Relaxed structures: Pnma BaH2(100) on P63/mmc MoSe2(0001)

3 cells of BaH2(100) on 10 of MoSe2(0001), with [011] along [5-4-10]; the film is strained by +2.2% and −4.2% in the plane and +0.4% along its normal. The learned potential PET-MAD placed the film on the substrate, for up to three pairs of terminations. DFT then relaxed up to 6 Å on each side of the interface, with the rest of the substrate held and the rest of the film rigid, and the same atoms of each slab alone.

The interface (36 Ba, 72 H, 40 Mo and 80 Se atoms), relaxed in r2SCAN+rVV10:
228
Lattice="-1.655 8.5995 0 -9.9299 -5.733 0 0 0 57.6" pbc="T T F"
Se -9.925 -1.911 6.544
Se -6.615 -1.911 6.544
Se -8.27 0.955 6.544
Se -4.96 0.955 6.544
Se -1.65 0.955 6.544
Se -9.925 3.822 6.544
Se -6.615 3.822 6.544
Se -3.305 3.822 6.544
Se -4.96 6.688 6.544
Se -1.65 6.688 6.544
Mo -9.927 -3.823 8.198
Mo -8.272 -0.956 8.198
Mo -4.962 -0.956 8.198
Mo -9.927 1.91 8.198
Mo -6.617 1.91 8.198
Mo -3.307 1.91 8.198
Mo -8.272 4.777 8.198
Mo -4.962 4.777 8.198
Mo -1.652 4.777 8.198
Mo -3.307 7.643 8.198
Se -9.928 -1.913 9.847
Se -6.617 -1.912 9.847
Se -8.273 0.954 9.847
Se -4.963 0.954 9.847
Se -1.653 0.954 9.847
Se -9.928 3.82 9.847
Se -6.617 3.821 9.847
Se -3.308 3.82 9.847
Se -4.963 6.687 9.847
Se -1.653 6.687 9.847
Se -9.93 -3.822 13.132
Se -6.62 -3.822 13.132
Se -8.275 -0.956 13.132
Se -4.965 -0.956 13.132
Se -1.655 -0.956 13.132
Se -9.93 1.911 13.132
Se -6.62 1.911 13.132
Se -3.31 1.911 13.132
Se -4.965 4.777 13.132
Se -1.655 4.778 13.132
Mo -8.275 -4.777 14.792
Mo -9.93 -1.911 14.792
Mo -6.62 -1.911 14.792
Mo -3.31 -1.911 14.792
Mo -8.275 0.955 14.792
Mo -4.965 0.955 14.792
Mo -1.655 0.956 14.792
Mo -6.62 3.822 14.792
Mo -3.31 3.822 14.792
Mo -1.655 6.689 14.792
Se -9.93 -3.822 16.451
Se -6.62 -3.822 16.451
Se -8.275 -0.956 16.451
Se -4.965 -0.956 16.451
Se -1.655 -0.956 16.451
Se -9.93 1.911 16.451
Se -6.62 1.911 16.451
Se -3.31 1.911 16.451
Se -4.965 4.777 16.451
Se -1.655 4.778 16.451
Se -8.275 -4.777 19.695
Se -9.93 -1.911 19.695
Se -6.62 -1.911 19.695
Se -3.31 -1.911 19.695
Se -8.275 0.955 19.695
Se -4.965 0.955 19.695
Se -1.655 0.956 19.695
Se -6.62 3.822 19.695
Se -3.31 3.822 19.695
Se -1.655 6.689 19.695
Mo -9.93 -3.822 21.355
Mo -6.62 -3.822 21.355
Mo -8.275 -0.956 21.355
Mo -4.965 -0.956 21.355
Mo -1.655 -0.956 21.355
Mo -9.93 1.911 21.355
Mo -6.62 1.911 21.355
Mo -3.31 1.911 21.355
Mo -4.965 4.777 21.355
Mo -1.655 4.778 21.355
Se -8.275 -4.777 23.014
Se -9.93 -1.911 23.014
Se -6.62 -1.911 23.014
Se -3.31 -1.911 23.014
Se -8.275 0.955 23.014
Se -4.965 0.955 23.014
Se -1.655 0.956 23.014
Se -6.62 3.822 23.014
Se -3.31 3.822 23.014
Se -1.655 6.689 23.014
Se -9.967 -3.836 26.265
Se -6.65 -3.828 26.254
Se -8.319 -0.976 26.259
Se -5.002 -0.97 26.256
Se -1.688 -0.96 26.269
Se -9.973 1.901 26.261
Se -6.659 1.897 26.253
Se -3.344 1.894 26.266
Se -4.994 4.771 26.252
Se -1.696 4.761 26.264
Mo -8.302 -4.781 27.915
Mo -9.974 -1.932 27.922
Mo -6.654 -1.92 27.916
Mo -3.346 -1.918 27.914
Mo -8.318 0.938 27.904
Mo -5.007 0.936 27.908
Mo -1.689 0.949 27.931
Mo -6.645 3.814 27.905
Mo -3.356 3.805 27.918
Mo -1.695 6.672 27.921
Se -9.951 -3.844 29.588
Se -6.641 -3.832 29.566
Se -8.316 -0.965 29.569
Se -5 -0.968 29.584
Se -1.69 -0.973 29.587
Se -9.962 1.904 29.567
Se -6.665 1.899 29.56
Se -3.363 1.89 29.585
Se -5.009 4.779 29.57
Se -1.703 4.759 29.572
H -1.723 2.571 31.884
H -5.622 3.416 31.93
H -7.88 -4.19 31.986
H -4.852 6.497 32.195
H -7.006 -1.192 32.261
H -10.871 -0.142 32.272
Ba -3.302 4.462 32.811
Ba -9.37 -2.219 32.86
Ba -7.166 5.38 32.867
Ba -2.412 0.241 33.002
Ba -6.266 1.155 33.052
Ba -10.145 2.155 33.113
H -10.089 -4.615 33.749
H -3.981 2.063 33.713
H -7.839 2.986 33.758
H -4.833 -0.84 34.388
H -8.695 0.124 34.413
H -2.656 6.821 34.383
H -7.576 -3.138 34.895
H -1.513 3.586 34.877
H -5.349 4.527 34.88
H -2.355 0.567 35.589
H -6.205 1.515 35.624
H -10.079 2.481 35.677
Ba -9.98 -4.181 36.318
Ba -3.897 2.507 36.298
Ba -7.757 3.451 36.327
Ba -6.942 -0.847 36.407
Ba -10.81 0.108 36.408
Ba -4.734 6.805 36.397
H -5.392 -2.775 37.088
H -9.254 -1.819 37.088
H -3.185 4.869 37.088
H -4.523 0.223 37.831
H -8.385 1.178 37.831
H -2.317 7.867 37.831
H -7.893 -4.209 38.274
H -1.825 2.479 38.274
H -5.686 3.435 38.274
H -7.023 -1.211 39.019
H -10.885 -0.256 39.019
H -4.816 6.433 39.019
Ba -5.48 -3.141 39.686
Ba -9.342 -2.186 39.686
Ba -3.274 4.503 39.686
Ba -2.447 0.203 39.806
Ba -6.309 1.159 39.806
Ba -10.17 2.114 39.806
H -10.058 -4.556 40.476
H -3.99 2.133 40.476
H -7.851 3.088 40.476
H -4.859 -0.864 41.219
H -8.72 0.091 41.219
H -2.652 6.78 41.219
H -7.557 -3.12 41.663
H -1.489 3.568 41.663
H -5.35 4.524 41.663
H -2.358 0.57 42.406
H -6.22 1.526 42.406
H -10.081 2.481 42.406
Ba -9.969 -4.19 43.075
Ba -3.9 2.499 43.075
Ba -7.762 3.454 43.075
Ba -6.935 -0.845 43.194
Ba -10.797 0.11 43.194
Ba -4.728 6.799 43.194
H -5.392 -2.775 43.864
H -9.254 -1.819 43.864
H -3.185 4.869 43.864
H -4.523 0.223 44.608
H -8.385 1.178 44.608
H -2.317 7.867 44.608
H -7.893 -4.209 45.051
H -1.825 2.479 45.051
H -5.686 3.435 45.051
H -7.023 -1.211 45.795
H -10.885 -0.256 45.795
H -4.816 6.433 45.795
Ba -5.473 -3.137 46.499
Ba -9.335 -2.181 46.499
Ba -3.267 4.508 46.499
Ba -2.456 0.189 46.579
Ba -6.318 1.144 46.579
Ba -10.18 2.1 46.579
H -10.064 -4.554 47.254
H -3.995 2.135 47.254
H -7.857 3.091 47.254
H -4.849 -0.869 48.014
H -8.711 0.086 48.014
H -2.643 6.775 48.014
H -7.56 -3.122 48.515
H -1.492 3.566 48.515
H -5.353 4.522 48.515
H -2.354 0.679 49.127
H -6.216 1.635 49.127
H -10.078 2.59 49.127
Ba -9.999 -4.19 49.832
Ba -3.93 2.499 49.832
Ba -7.792 3.454 49.832
Ba -3.04 -1.706 50.128
Ba -6.902 -0.75 50.128
Ba -10.763 0.205 50.128
H -5.394 -2.827 50.795
H -9.256 -1.871 50.795
H -3.188 4.817 50.795
H -4.57 0.258 51.074
H -8.432 1.213 51.074
H -2.363 7.902 51.074

The strained slab of Pnma BaH2(100) alone (36 Ba and 72 H atoms), relaxed in r2SCAN+rVV10:
108
Lattice="-1.655 8.5995 0 -9.9299 -5.733 0 0 0 33.6" pbc="T T F"
H -7.864 -4.236 7.161
H -1.792 2.444 7.158
H -5.652 3.403 7.159
H -7.036 -1.148 7.442
H -10.897 -0.198 7.439
H -4.83 6.491 7.441
Ba -9.39 -2.277 8.11
Ba -3.322 4.412 8.108
Ba -7.184 5.37 8.107
Ba -2.432 0.207 8.412
Ba -6.293 1.166 8.411
Ba -10.157 2.119 8.41
H -10.075 -4.654 9.117
H -4.006 2.035 9.116
H -7.87 2.991 9.112
H -4.864 -0.853 9.728
H -8.729 0.103 9.729
H -2.659 6.79 9.726
H -7.579 -3.105 10.23
H -1.513 3.579 10.23
H -5.374 4.536 10.229
H -2.365 0.576 10.992
H -6.227 1.533 10.989
H -10.09 2.489 10.991
Ba -9.973 -4.165 11.668
Ba -3.903 2.524 11.666
Ba -7.768 3.48 11.665
Ba -6.955 -0.838 11.753
Ba -10.817 0.117 11.754
Ba -4.749 6.803 11.753
H -5.405 -2.766 12.456
H -9.267 -1.81 12.456
H -3.199 4.878 12.456
H -4.537 0.231 13.199
H -8.398 1.187 13.199
H -2.33 7.875 13.199
H -7.906 -4.2 13.642
H -1.838 2.488 13.642
H -5.7 3.444 13.642
H -7.036 -1.203 14.387
H -10.898 -0.247 14.387
H -4.83 6.441 14.387
Ba -5.494 -3.133 15.054
Ba -9.355 -2.177 15.054
Ba -3.287 4.512 15.054
Ba -2.46 0.212 15.175
Ba -6.322 1.168 15.175
Ba -10.184 2.123 15.175
H -10.071 -4.547 15.845
H -4.003 2.142 15.845
H -7.865 3.097 15.845
H -4.872 -0.856 16.588
H -8.733 0.1 16.588
H -2.665 6.788 16.588
H -7.57 -3.112 17.031
H -1.502 3.577 17.031
H -5.363 4.532 17.031
H -2.371 0.579 17.774
H -6.233 1.535 17.774
H -10.094 2.49 17.774
Ba -9.982 -4.181 18.443
Ba -3.914 2.508 18.443
Ba -7.775 3.463 18.443
Ba -6.948 -0.836 18.562
Ba -10.81 0.119 18.562
Ba -4.742 6.808 18.562
H -5.405 -2.766 19.233
H -9.267 -1.81 19.233
H -3.199 4.878 19.233
H -4.537 0.231 19.976
H -8.398 1.187 19.976
H -2.33 7.875 19.976
H -7.906 -4.2 20.419
H -1.838 2.488 20.419
H -5.7 3.444 20.419
H -7.036 -1.203 21.163
H -10.898 -0.247 21.163
H -4.83 6.441 21.163
Ba -5.486 -3.128 21.868
Ba -9.348 -2.172 21.868
Ba -2.47 0.197 21.947
Ba -6.331 1.153 21.947
Ba -10.193 2.108 21.947
Ba -3.28 4.516 21.868
H -10.077 -4.545 22.622
H -4.009 2.144 22.622
H -7.87 3.099 22.622
H -4.862 -0.86 23.383
H -8.724 0.095 23.383
H -2.656 6.784 23.383
H -7.573 -3.114 23.884
H -1.505 3.575 23.884
H -5.366 4.53 23.884
H -2.367 0.688 24.496
H -6.229 1.643 24.496
H -10.091 2.599 24.496
Ba -10.012 -4.181 25.2
Ba -3.943 2.508 25.2
Ba -7.805 3.463 25.2
Ba -3.053 -1.697 25.496
Ba -6.915 -0.742 25.496
Ba -10.777 0.214 25.496
H -5.407 -2.818 26.164
H -9.269 -1.863 26.164
H -3.201 4.826 26.164
H -4.583 0.266 26.442
H -8.445 1.222 26.442
H -2.377 7.91 26.442
